Relaxed structures from a DFT study of a Si dangling bond (backed by two Si and one O) near the interface of SiO2 on Si(001) under 1.5% biaxial tension

They can include metastable forms and reference structures, such as a clean host or a free molecule. Learned potentials proposed many of the starting structures, and made any amorphous part.

A periodic cell (H5O69Si133, charge -1), relaxed in r2SCAN:
207
Lattice="11.0519 0 0 0 11.0519 0 0.5807 0.1501 29.684" pbc="T T T"
O 2.863 8.32 0.178
O 8.464 2.739 0.283
Si 1.481 1.389 0.397
Si 1.701 7.223 0.622
Si 4.457 4.197 0.661
Si 9.302 9.246 0.729
Si 3.967 9.474 0.669
Si 7.369 1.602 0.781
Si 7.597 7.495 0.779
Si 9.613 3.789 0.877
Si 2.803 0.075 1.927
Si 2.875 5.515 1.862
Si 5.676 8.337 1.925
Si 5.755 2.812 2.043
Si 8.467 5.583 1.964
Si 0.102 8.34 1.961
Si 0.177 2.572 2.055
Si 8.445 11.015 2.071
Si 4.305 6.877 3.249
Si 4.281 1.379 3.276
Si 1.505 4.124 3.266
Si 9.872 6.889 3.347
Si 1.501 9.716 3.317
Si 9.833 1.313 3.435
Si 7.086 4.223 3.373
Si 6.968 9.713 3.371
Si 2.909 2.775 4.628
Si 2.897 8.272 4.597
Si 8.417 8.29 4.644
Si 5.629 0.043 4.704
Si 8.439 2.765 4.684
Si 0.182 5.504 4.677
Si 5.649 5.547 4.686
Si 0.15 11.014 4.753
Si 1.533 1.393 6.015
Si 7.036 1.411 6.036
Si 4.275 4.147 6.013
Si 9.834 4.131 6.021
Si 1.554 6.901 6.007
Si 7.044 6.925 6.021
Si 9.789 9.644 6.044
Si 4.25 9.663 5.993
Si 8.434 5.518 7.344
Si 0.151 2.754 7.378
Si 5.657 2.783 7.37
Si 2.911 5.526 7.377
Si 5.649 8.308 7.357
Si 11.194 8.263 7.353
Si 2.89 11.05 7.354
Si 8.418 11.059 7.372
Si 4.27 1.392 8.687
Si 9.806 1.378 8.733
Si 1.533 4.133 8.719
Si 7.054 4.153 8.711
Si 4.29 6.918 8.727
Si 9.819 6.884 8.697
Si 1.503 9.666 8.699
Si 7.021 9.69 8.716
Si 11.194 5.503 10.048
Si 8.417 8.269 10.012
Si 5.631 11.092 10.046
Si 2.92 2.758 10.064
Si 8.419 2.771 10.078
Si 5.687 5.533 10.064
Si 2.887 8.306 10.062
Si 11.19 11.034 10.067
Si 1.545 1.365 11.401
Si 6.986 1.415 11.417
Si 4.314 4.146 11.412
Si 9.821 4.147 11.424
Si 1.524 6.875 11.39
Si 7.068 6.913 11.413
Si 9.776 9.631 11.368
Si 4.253 9.729 11.402
Si 11.227 2.744 12.718
Si 2.951 5.53 12.745
Si 11.134 8.208 12.7
Si 5.658 8.341 12.678
Si 8.344 11.004 12.663
Si 5.652 2.812 12.849
Si 8.448 5.533 12.793
Si 2.893 11.081 12.826
Si 9.748 1.327 13.908
Si 1.452 9.571 13.998
Si 1.584 4.118 14.069
Si 4.333 6.992 14.051
Si 6.99 9.668 14.091
Si 4.271 1.436 14.24
Si 7.075 4.214 14.203
Si 9.816 6.889 14.187
Si 11.038 10.912 15.223
Si 8.52 2.707 15.367
Si 11.274 5.456 15.437
Si 2.853 8.28 15.378
Si 5.827 5.836 15.49
Si 8.382 8.32 15.468
Si 5.676 11.066 15.511
Si 3.086 3.031 15.595
O 1.055 0.89 15.929
Si 10.275 3.681 16.616
Si 7.393 1.163 16.745
Si 4.26 4.707 16.703
Si 1.809 6.641 16.74
Si 4.092 9.752 16.706
Si 9.523 9.906 16.722
Si 0.834 2.03 17.058
O 2.349 2.634 17.065
Si 7.014 7.232 17.056
O 3.043 5.682 17.271
O 8.472 11.071 17.258
H 3.195 10.676 17.46
O 6.864 2.049 18.019
O 5.084 4.053 17.955
H 9.873 4.056 17.988
O 1.038 7.285 18.031
O 10.127 9.113 18.033
Si 5.492 8.655 18.178
O 11.394 1.228 18.377
Si 6.407 3.463 18.669
O 7.641 4.533 18.675
O 9.657 6.553 18.755
Si 10.733 7.784 18.755
Si 8.081 6.101 18.921
O 6.105 9.945 19.02
O 4.904 7.63 19.332
Si 11.128 1.219 19.966
O 5.951 3.156 20.175
O 11.151 8.249 20.25
O 9.531 1.162 20.307
O 0.751 2.571 20.518
O 7.812 6.358 20.518
Si 5.798 10.53 20.507
O 4.838 0.777 20.553
O 0.717 10.893 20.558
O 3.357 2.907 20.786
Si 4.684 7.785 20.937
Si 4.842 2.335 21.013
O 1.748 4.981 21.107
O 7.213 10.993 21.113
O 3.154 7.348 21.247
Si 11.099 9.558 21.206
Si 1.898 3.358 21.34
O 5.043 9.331 21.319
Si 8.757 0.247 21.417
O 9.535 9.881 21.502
O 5.642 6.814 21.797
Si 2.43 6.127 22.037
Si 7.119 6.184 21.982
O 5.33 2.531 22.544
O 7.048 4.627 22.454
O 0.813 9.237 22.584
O 8.841 1.028 22.816
O 3.578 5.326 22.85
O 1.648 2.916 22.868
O 1.377 6.734 23.096
O 7.875 7.033 23.137
Si 6.288 3.53 23.396
H 2.058 3.393 23.599
Si 0.707 8.075 23.707
O 10.22 7.759 24.01
O 7.301 2.59 24.239
Si 8.216 1.247 24.284
O 5.372 4.363 24.437
Si 3.994 5.196 24.399
Si 8.756 7.307 24.474
O 7.354 10.962 24.678
O 2.757 4.355 25.038
O 4.186 6.663 25.035
O 1.433 8.554 25.052
O 9.475 1.514 25.261
O 8.863 5.905 25.295
O 8.149 8.518 25.385
O 5.622 8.903 25.452
H 2.877 10.595 25.456
Si 7.043 9.688 25.661
O 0.81 2.754 25.887
Si 4.703 7.738 26.142
Si 2.23 9.467 26.137
Si 2.091 3.64 26.341
Si 10.372 2.273 26.376
O 9.574 3.66 26.725
Si 9.158 5.238 26.751
O 3.397 8.489 26.758
O 3.248 2.711 26.964
O 5.471 4.167 27.146
O 7.026 10.347 27.145
O 5.566 6.865 27.216
O 1.186 10.06 27.226
O 1.677 4.835 27.331
O 10.387 6.095 27.406
O 10.603 1.155 27.533
O 5.441 1.462 27.493
O 7.778 5.384 27.579
Si 4.662 2.866 27.73
Si 6.183 5.475 27.816
Si 6.247 0.242 28.218
Si 0.621 5.6 28.285
Si 11.274 10.89 28.254
O 10.141 9.864 28.83
O 1.443 6.805 28.989
H 7.887 7.406 29.027
O 5.219 10.336 29.021
O 7.343 0.957 29.164
O 4.455 3.226 29.291
O 11.073 4.536 29.32
O 5.897 5.421 29.415
O 1.02 0.292 29.566

A periodic cell (H5O69Si133, charge -1), relaxed in r2SCAN:
207
Lattice="11.0519 0 0 0 11.0519 0 0.5807 0.1501 29.684" pbc="T T T"
O 2.869 8.286 0.179
O 8.463 2.729 0.273
Si 1.696 7.202 0.643
Si 4.377 4.146 0.686
Si 4.002 9.406 0.672
Si 7.365 1.594 0.778
Si 7.674 7.535 0.753
Si 9.428 9.33 0.785
Si 9.604 3.789 0.853
Si 0.834 0.607 1.112
Si 2.875 5.515 1.901
Si 8.489 5.592 1.946
Si 5.723 8.312 1.923
Si 5.751 2.802 2.038
Si 0.145 8.335 2.017
Si 2.905 11.017 2.009
Si 0.136 2.639 2.102
Si 8.461 11.036 2.097
Si 4.321 1.369 3.309
Si 1.516 4.14 3.307
Si 4.336 6.871 3.267
Si 7.101 4.22 3.361
Si 9.894 6.863 3.365
Si 1.545 9.662 3.38
Si 6.978 9.711 3.38
Si 9.828 1.327 3.464
Si 2.921 2.761 4.645
Si 8.434 8.28 4.649
Si 5.649 0.029 4.74
Si 8.439 2.779 4.718
Si 0.193 5.495 4.724
Si 5.673 5.533 4.689
Si 2.944 8.236 4.665
Si 0.168 11.008 4.744
Si 1.542 1.377 6.031
Si 4.295 4.137 6.021
Si 1.574 6.88 6.048
Si 7.062 6.916 6.029
Si 9.811 9.638 6.046
Si 4.28 9.652 6.035
Si 7.05 1.404 6.061
Si 9.841 4.13 6.057
Si 0.164 2.74 7.396
Si 5.67 2.773 7.386
Si 2.931 5.505 7.401
Si 8.447 5.518 7.366
Si 0.159 8.262 7.366
Si 5.676 8.295 7.38
Si 2.903 11.042 7.373
Si 8.442 11.049 7.382
Si 4.283 1.384 8.702
Si 9.823 1.366 8.748
Si 1.548 4.116 8.736
Si 7.067 4.147 8.727
Si 4.308 6.906 8.744
Si 9.835 6.884 8.71
Si 1.517 9.659 8.716
Si 7.047 9.681 8.729
Si 8.438 8.266 10.029
Si 2.934 2.745 10.08
Si 8.433 2.763 10.088
Si 5.702 5.523 10.081
Si 11.209 5.495 10.055
Si 2.903 8.296 10.073
Si 11.206 11.026 10.083
Si 5.647 11.082 10.053
Si 1.56 1.355 11.415
Si 6.998 1.407 11.425
Si 4.327 4.137 11.425
Si 9.836 4.14 11.432
Si 1.538 6.865 11.398
Si 7.084 6.906 11.424
Si 9.793 9.625 11.385
Si 4.268 9.721 11.41
Si 11.241 2.737 12.727
Si 11.147 8.197 12.709
Si 5.672 8.332 12.685
Si 8.356 10.998 12.672
Si 2.962 5.521 12.754
Si 8.462 5.524 12.801
Si 2.909 11.071 12.836
Si 5.666 2.803 12.858
Si 9.759 1.322 13.913
Si 1.464 9.561 14.002
Si 1.596 4.11 14.078
Si 4.344 6.984 14.056
Si 7.001 9.662 14.097
Si 4.284 1.428 14.247
Si 7.088 4.205 14.209
Si 9.828 6.881 14.195
Si 11.05 10.905 15.222
Si 8.533 2.7 15.373
Si 11.284 5.447 15.445
Si 2.861 8.27 15.38
Si 5.837 5.827 15.492
Si 8.393 8.314 15.471
Si 5.688 11.058 15.517
Si 3.098 3.022 15.601
O 1.07 0.887 15.92
Si 10.287 3.673 16.624
Si 7.405 1.155 16.747
Si 4.27 4.699 16.707
Si 1.819 6.632 16.745
Si 4.096 9.745 16.702
Si 9.534 9.901 16.723
Si 0.847 2.02 17.054
O 2.362 2.623 17.072
Si 7.021 7.226 17.054
O 3.054 5.675 17.276
O 8.483 11.064 17.263
H 3.203 10.666 17.463
O 6.878 2.045 18.02
O 5.096 4.049 17.96
H 9.889 4.041 18
O 1.048 7.276 18.036
O 10.138 9.105 18.033
Si 5.49 8.643 18.17
O 11.4 1.205 18.363
Si 6.419 3.457 18.671
O 7.649 4.53 18.688
O 9.663 6.544 18.752
Si 10.739 7.774 18.752
Si 8.085 6.102 18.921
O 6.093 9.938 19.012
O 4.9 7.618 19.324
Si 11.121 1.204 19.949
O 5.961 3.139 20.175
O 11.149 8.237 20.249
O 9.522 1.145 20.279
O 0.737 2.559 20.502
O 7.811 6.378 20.515
Si 5.783 10.52 20.497
O 4.83 0.771 20.556
O 0.711 10.883 20.552
O 3.35 2.898 20.735
Si 4.672 7.777 20.926
Si 4.831 2.333 20.997
O 1.748 4.964 21.075
O 7.202 10.975 21.097
O 3.142 7.337 21.233
Si 11.09 9.55 21.197
Si 1.897 3.343 21.309
O 5.024 9.324 21.309
Si 8.745 0.236 21.39
O 9.526 9.873 21.491
O 5.631 6.812 21.792
Si 2.415 6.111 22.011
Si 7.113 6.195 21.975
O 7.045 4.633 22.432
O 5.285 2.562 22.535
O 0.8 9.228 22.576
O 8.815 1.03 22.781
O 1.667 2.896 22.838
O 3.557 5.322 22.844
O 1.331 6.703 23.046
O 7.858 7.041 23.14
Si 6.268 3.547 23.373
H 2.094 3.362 23.566
Si 0.692 8.049 23.679
O 10.208 7.753 24.012
Si 8.184 1.253 24.244
O 7.268 2.593 24.207
O 5.384 4.398 24.428
Si 3.989 5.202 24.389
Si 8.738 7.326 24.477
O 7.321 10.972 24.652
O 2.784 4.326 25.037
O 4.161 6.671 25.024
O 1.461 8.495 25.009
O 9.444 1.545 25.205
O 8.824 5.941 25.324
H 2.921 10.545 25.314
O 8.147 8.553 25.377
O 5.62 8.886 25.457
Si 7.023 9.706 25.649
O 0.757 2.806 25.822
Si 2.248 9.465 26.046
Si 4.683 7.732 26.142
Si 10.328 2.313 26.317
Si 2.039 3.662 26.318
O 9.523 3.681 26.7
O 3.388 8.508 26.745
Si 9.093 5.251 26.771
O 3.117 2.694 27.027
O 1.177 10.118 27.065
O 6.994 10.385 27.124
O 5.354 4.132 27.18
O 5.505 6.836 27.229
O 1.615 4.894 27.261
O 10.558 1.19 27.461
O 10.302 6.098 27.479
O 5.342 1.449 27.557
O 7.693 5.343 27.574
Si 4.54 2.842 27.781
Si 6.101 5.435 27.828
Si 11.418 11.03 28.143
Si 6.215 0.242 28.229
Si 0.584 5.601 28.287
O 10.409 10.037 28.949
O 1.412 6.784 29.021
H 7.911 7.404 29.019
O 5.226 10.296 29.031
O 1.444 0.68 29.119
O 7.324 0.958 29.159
O 4.271 3.189 29.343
O 11.11 4.467 29.293
O 5.819 5.356 29.423

A periodic cell (H5O69Si133, net moment 1 μB), relaxed in r2SCAN:
207
Lattice="11.0519 0 0 0 11.0519 0 0.5807 0.1501 29.684" pbc="T T T"
O 2.858 8.3 0.165
O 8.456 2.734 0.257
Si 1.691 7.206 0.614
Si 3.991 9.423 0.64
Si 1.454 1.316 0.738
Si 4.415 4.172 0.663
Si 7.625 7.511 0.743
Si 9.34 9.276 0.737
Si 7.353 1.601 0.755
Si 9.588 3.804 0.827
Si 2.868 5.514 1.868
Si 8.471 5.595 1.935
Si 5.697 8.317 1.908
Si 5.754 2.811 2.03
Si 0.114 8.329 1.97
Si 2.894 11.03 2.008
Si 0.096 2.645 2.122
Si 8.427 11.02 2.064
Si 4.315 6.871 3.245
Si 4.312 1.391 3.309
Si 1.522 4.14 3.297
Si 9.873 6.88 3.346
Si 7.092 4.225 3.354
Si 1.491 9.681 3.358
Si 6.965 9.705 3.368
Si 9.805 1.287 3.461
Si 2.914 2.77 4.65
Si 2.918 8.259 4.619
Si 8.418 8.284 4.644
Si 5.64 0.03 4.723
Si 8.436 2.776 4.694
Si 0.176 5.504 4.697
Si 5.66 5.543 4.682
Si 0.152 11.01 4.772
Si 1.535 1.39 6.032
Si 7.043 1.409 6.045
Si 4.287 4.148 6.019
Si 9.833 4.13 6.038
Si 1.559 6.896 6.019
Si 7.048 6.921 6.024
Si 4.258 9.659 6.013
Si 9.788 9.634 6.052
Si 0.152 2.752 7.392
Si 5.664 2.78 7.377
Si 2.92 5.523 7.385
Si 8.435 5.519 7.355
Si 0.147 8.26 7.362
Si 5.658 8.302 7.369
Si 2.894 11.046 7.368
Si 8.424 11.056 7.381
Si 4.277 1.39 8.694
Si 9.81 1.375 8.743
Si 1.538 4.131 8.727
Si 7.059 4.152 8.721
Si 4.296 6.915 8.738
Si 9.823 6.882 8.705
Si 1.507 9.662 8.71
Si 7.027 9.688 8.725
Si 8.424 8.269 10.02
Si 2.927 2.757 10.07
Si 8.424 2.769 10.086
Si 5.691 5.53 10.073
Si 11.199 5.502 10.055
Si 2.893 8.304 10.07
Si 11.195 11.032 10.076
Si 5.636 11.089 10.053
Si 1.552 1.364 11.404
Si 6.989 1.415 11.423
Si 4.319 4.144 11.42
Si 9.827 4.146 11.431
Si 1.529 6.873 11.397
Si 7.074 6.912 11.419
Si 9.781 9.63 11.376
Si 4.258 9.728 11.409
Si 11.234 2.742 12.723
Si 11.139 8.206 12.706
Si 5.665 8.34 12.682
Si 8.348 11.004 12.667
Si 2.956 5.529 12.751
Si 8.454 5.532 12.798
Si 2.899 11.081 12.831
Si 5.658 2.811 12.855
Si 9.753 1.326 13.909
Si 1.458 9.569 14.001
Si 1.59 4.116 14.074
Si 4.34 6.99 14.054
Si 6.996 9.668 14.095
Si 4.277 1.435 14.245
Si 7.081 4.213 14.207
Si 9.821 6.888 14.192
Si 11.045 10.913 15.224
Si 8.527 2.707 15.368
Si 11.279 5.455 15.44
Si 2.86 8.28 15.378
Si 5.834 5.836 15.492
Si 8.388 8.322 15.47
Si 5.682 11.065 15.514
Si 3.093 3.03 15.6
O 1.063 0.898 15.916
Si 10.281 3.68 16.619
Si 7.399 1.164 16.746
Si 4.267 4.707 16.708
Si 1.816 6.641 16.74
Si 4.094 9.754 16.706
Si 9.53 9.908 16.725
Si 0.841 2.028 17.056
O 2.356 2.633 17.067
Si 7.017 7.236 17.055
O 3.05 5.683 17.269
O 8.478 11.072 17.257
H 3.194 10.679 17.453
O 6.873 2.054 18.015
O 5.092 4.057 17.959
H 9.874 4.055 17.989
O 1.046 7.289 18.027
O 10.134 9.114 18.034
Si 5.492 8.656 18.181
O 11.398 1.216 18.366
Si 6.416 3.465 18.671
O 7.647 4.538 18.679
O 9.665 6.552 18.744
Si 10.74 7.783 18.752
Si 8.088 6.107 18.915
O 6.099 9.949 19.022
O 4.902 7.629 19.33
Si 11.129 1.212 19.955
O 5.961 3.15 20.176
O 11.156 8.243 20.248
O 9.531 1.153 20.294
O 0.748 2.568 20.504
O 7.817 6.383 20.508
Si 5.796 10.527 20.512
O 4.84 0.777 20.57
O 0.72 10.889 20.553
O 3.36 2.91 20.765
Si 4.682 7.781 20.934
Si 4.842 2.34 21.009
O 1.745 4.974 21.102
O 7.215 10.984 21.116
O 3.153 7.341 21.249
Si 11.102 9.555 21.199
Si 1.899 3.35 21.322
O 5.041 9.326 21.322
Si 8.759 0.239 21.405
O 9.539 9.875 21.499
O 5.64 6.807 21.794
Si 2.428 6.118 22.031
Si 7.124 6.194 21.968
O 7.073 4.632 22.43
O 5.316 2.561 22.545
O 0.815 9.231 22.578
O 8.846 1.024 22.805
O 3.573 5.314 22.849
O 1.656 2.898 22.85
O 1.376 6.721 23.097
O 7.87 7.043 23.132
Si 6.302 3.549 23.374
H 2.114 3.345 23.57
Si 0.706 8.067 23.694
O 10.221 7.753 24.013
O 7.303 2.6 24.221
Si 8.203 1.249 24.26
O 5.418 4.407 24.428
Si 4.013 5.193 24.389
Si 8.749 7.322 24.465
O 7.328 10.972 24.658
O 2.822 4.298 25.045
O 4.158 6.662 25.036
O 1.429 8.549 25.044
O 9.45 1.506 25.259
O 8.841 5.93 25.308
O 8.148 8.539 25.376
O 5.617 8.892 25.439
H 2.899 10.59 25.383
Si 7.029 9.696 25.635
O 0.777 2.783 25.832
Si 4.686 7.739 26.129
Si 2.244 9.483 26.088
Si 10.349 2.299 26.339
Si 2.056 3.65 26.314
O 9.55 3.675 26.711
O 3.395 8.512 26.748
Si 9.107 5.244 26.752
O 3.123 2.691 27.062
O 6.997 10.362 27.123
O 5.363 4.161 27.153
O 5.527 6.862 27.223
O 1.212 10.115 27.174
O 1.621 4.885 27.25
O 10.614 1.209 27.522
O 5.372 1.462 27.505
O 10.306 6.096 27.475
O 7.71 5.343 27.563
Si 4.58 2.856 27.747
Si 6.119 5.458 27.804
Si 6.218 0.248 28.196
Si 11.348 10.973 28.203
Si 0.59 5.597 28.266
O 10.265 9.966 28.885
O 1.414 6.787 28.997
H 7.905 7.415 28.995
O 5.199 10.335 29.011
O 7.316 0.963 29.143
O 4.363 3.19 29.321
O 11.127 4.469 29.293
O 1.228 0.464 29.404
O 5.847 5.386 29.407

A periodic cell (H5O69Si133, net moment 1 μB), relaxed in r2SCAN:
207
Lattice="11.0519 0 0 0 11.0519 0 0.5807 0.1501 29.684" pbc="T T T"
O 2.862 8.276 0.166
O 8.453 2.723 0.256
Si 1.69 7.19 0.627
Si 4.009 9.381 0.641
Si 4.371 4.143 0.669
Si 7.67 7.532 0.74
Si 7.352 1.589 0.76
Si 9.581 3.796 0.82
Si 9.41 9.317 0.776
Si 1.063 0.85 1.06
Si 2.87 5.509 1.889
Si 8.484 5.595 1.934
Si 5.723 8.304 1.913
Si 5.747 2.801 2.023
Si 0.142 8.321 2.008
Si 2.94 10.975 2.036
Si 0.086 2.667 2.136
Si 8.441 11.032 2.089
Si 4.325 1.382 3.319
Si 1.529 4.139 3.315
Si 7.094 4.218 3.35
Si 4.331 6.862 3.257
Si 9.885 6.865 3.363
Si 1.526 9.653 3.398
Si 6.976 9.702 3.379
Si 9.809 1.303 3.485
Si 2.919 2.756 4.659
Si 8.431 2.777 4.716
Si 0.183 5.493 4.72
Si 5.67 5.53 4.689
Si 2.942 8.232 4.659
Si 8.428 8.275 4.653
Si 5.648 11.072 4.738
Si 0.163 11.004 4.775
Si 1.542 1.378 6.045
Si 4.296 4.135 6.026
Si 1.57 6.877 6.045
Si 7.057 6.911 6.033
Si 4.274 9.648 6.036
Si 7.047 1.399 6.061
Si 9.836 4.124 6.058
Si 9.801 9.627 6.058
Si 0.159 2.741 7.403
Si 5.669 2.77 7.39
Si 2.93 5.504 7.402
Si 8.442 5.514 7.37
Si 0.156 8.253 7.373
Si 5.673 8.29 7.384
Si 2.903 11.035 7.381
Si 8.435 11.046 7.39
Si 4.283 1.38 8.707
Si 1.546 4.116 8.74
Si 7.066 4.142 8.732
Si 4.306 6.903 8.749
Si 9.832 6.876 8.717
Si 1.516 9.652 8.722
Si 7.04 9.677 8.736
Si 9.819 1.364 8.754
Si 8.434 8.26 10.033
Si 2.934 2.745 10.083
Si 8.431 2.76 10.095
Si 5.7 5.52 10.085
Si 11.208 5.492 10.064
Si 2.901 8.293 10.079
Si 11.204 11.022 10.086
Si 5.645 11.079 10.061
Si 1.559 1.353 11.416
Si 6.997 1.405 11.431
Si 4.326 4.135 11.43
Si 9.835 4.136 11.438
Si 1.538 6.863 11.405
Si 7.082 6.902 11.429
Si 9.79 9.621 11.387
Si 4.266 9.717 11.416
Si 11.241 2.734 12.731
Si 11.147 8.195 12.713
Si 5.672 8.33 12.69
Si 8.355 10.995 12.674
Si 2.963 5.519 12.76
Si 8.462 5.522 12.806
Si 2.908 11.07 12.839
Si 5.666 2.801 12.863
Si 9.758 1.319 13.915
Si 1.464 9.559 14.006
Si 1.597 4.108 14.082
Si 4.346 6.981 14.061
Si 7.003 9.66 14.101
Si 7.088 4.205 14.214
Si 9.829 6.879 14.199
Si 4.284 1.427 14.251
Si 11.051 10.905 15.227
Si 8.534 2.699 15.374
Si 11.285 5.447 15.448
Si 2.863 8.269 15.383
Si 5.84 5.828 15.496
Si 8.396 8.314 15.474
Si 5.689 11.058 15.518
Si 3.1 3.021 15.607
O 1.071 0.894 15.911
Si 10.287 3.672 16.626
Si 4.273 4.699 16.712
Si 1.821 6.632 16.749
Si 4.097 9.747 16.704
Si 9.537 9.901 16.729
Si 7.405 1.155 16.751
Si 0.846 2.019 17.056
O 2.361 2.622 17.074
Si 7.023 7.228 17.057
O 3.056 5.674 17.276
O 8.484 11.063 17.262
H 3.203 10.676 17.454
O 6.879 2.046 18.02
O 5.099 4.049 17.961
H 9.882 4.045 17.997
O 1.05 7.278 18.037
O 10.14 9.105 18.037
Si 5.493 8.648 18.174
O 11.398 1.197 18.358
Si 6.422 3.457 18.674
O 7.653 4.531 18.684
O 9.667 6.543 18.75
Si 10.743 7.774 18.757
Si 8.089 6.101 18.92
O 6.093 9.944 19.013
O 4.901 7.622 19.323
Si 11.123 1.203 19.947
O 5.965 3.142 20.178
O 9.524 1.144 20.278
O 11.152 8.237 20.253
O 0.739 2.562 20.489
O 7.813 6.38 20.512
Si 5.785 10.524 20.5
O 4.831 0.775 20.56
O 0.714 10.885 20.554
O 3.352 2.907 20.735
Si 4.673 7.78 20.925
Si 4.831 2.337 20.998
O 1.742 4.969 21.077
O 7.204 10.978 21.103
O 3.143 7.34 21.233
Si 11.094 9.552 21.199
Si 1.895 3.346 21.301
O 5.026 9.326 21.31
Si 8.748 0.236 21.39
O 9.529 9.873 21.494
O 5.631 6.813 21.791
Si 2.418 6.113 22.01
Si 7.113 6.196 21.969
O 7.05 4.635 22.43
O 5.286 2.566 22.538
O 0.802 9.229 22.581
O 8.824 1.03 22.784
O 1.66 2.894 22.83
O 3.563 5.316 22.835
O 1.353 6.709 23.066
O 7.856 7.043 23.137
Si 6.274 3.55 23.369
H 2.098 3.354 23.553
Si 0.695 8.051 23.681
O 10.213 7.74 24.012
Si 8.183 1.253 24.239
O 7.274 2.596 24.209
O 5.394 4.403 24.43
Si 3.996 5.199 24.377
Si 8.738 7.325 24.468
O 7.316 10.973 24.647
O 2.795 4.319 25.032
O 4.154 6.668 25.021
O 1.437 8.513 25.028
O 9.435 1.528 25.223
O 8.817 5.941 25.324
H 2.918 10.557 25.31
O 8.152 8.553 25.374
O 5.621 8.882 25.445
Si 7.024 9.701 25.631
O 0.752 2.807 25.809
Si 2.254 9.473 26.043
Si 4.682 7.731 26.128
Si 10.326 2.316 26.31
Si 2.036 3.661 26.3
O 9.522 3.681 26.704
O 3.393 8.514 26.74
Si 9.082 5.248 26.763
O 3.099 2.688 27.033
O 1.213 10.137 27.099
O 6.989 10.376 27.115
O 5.34 4.132 27.178
O 1.609 4.893 27.246
O 5.502 6.839 27.225
O 10.579 1.211 27.477
O 5.335 1.449 27.55
O 10.286 6.091 27.492
O 7.686 5.337 27.578
Si 4.53 2.84 27.768
Si 6.092 5.437 27.815
Si 11.428 11.046 28.146
Si 6.208 0.238 28.206
Si 0.578 5.592 28.27
O 1.399 6.775 29.018
H 7.932 7.428 28.996
O 10.431 10.064 28.973
O 5.211 10.299 29.017
O 1.45 0.702 29.145
O 7.314 0.944 29.152
O 4.26 3.178 29.338
O 11.126 4.447 29.287
O 5.81 5.357 29.415
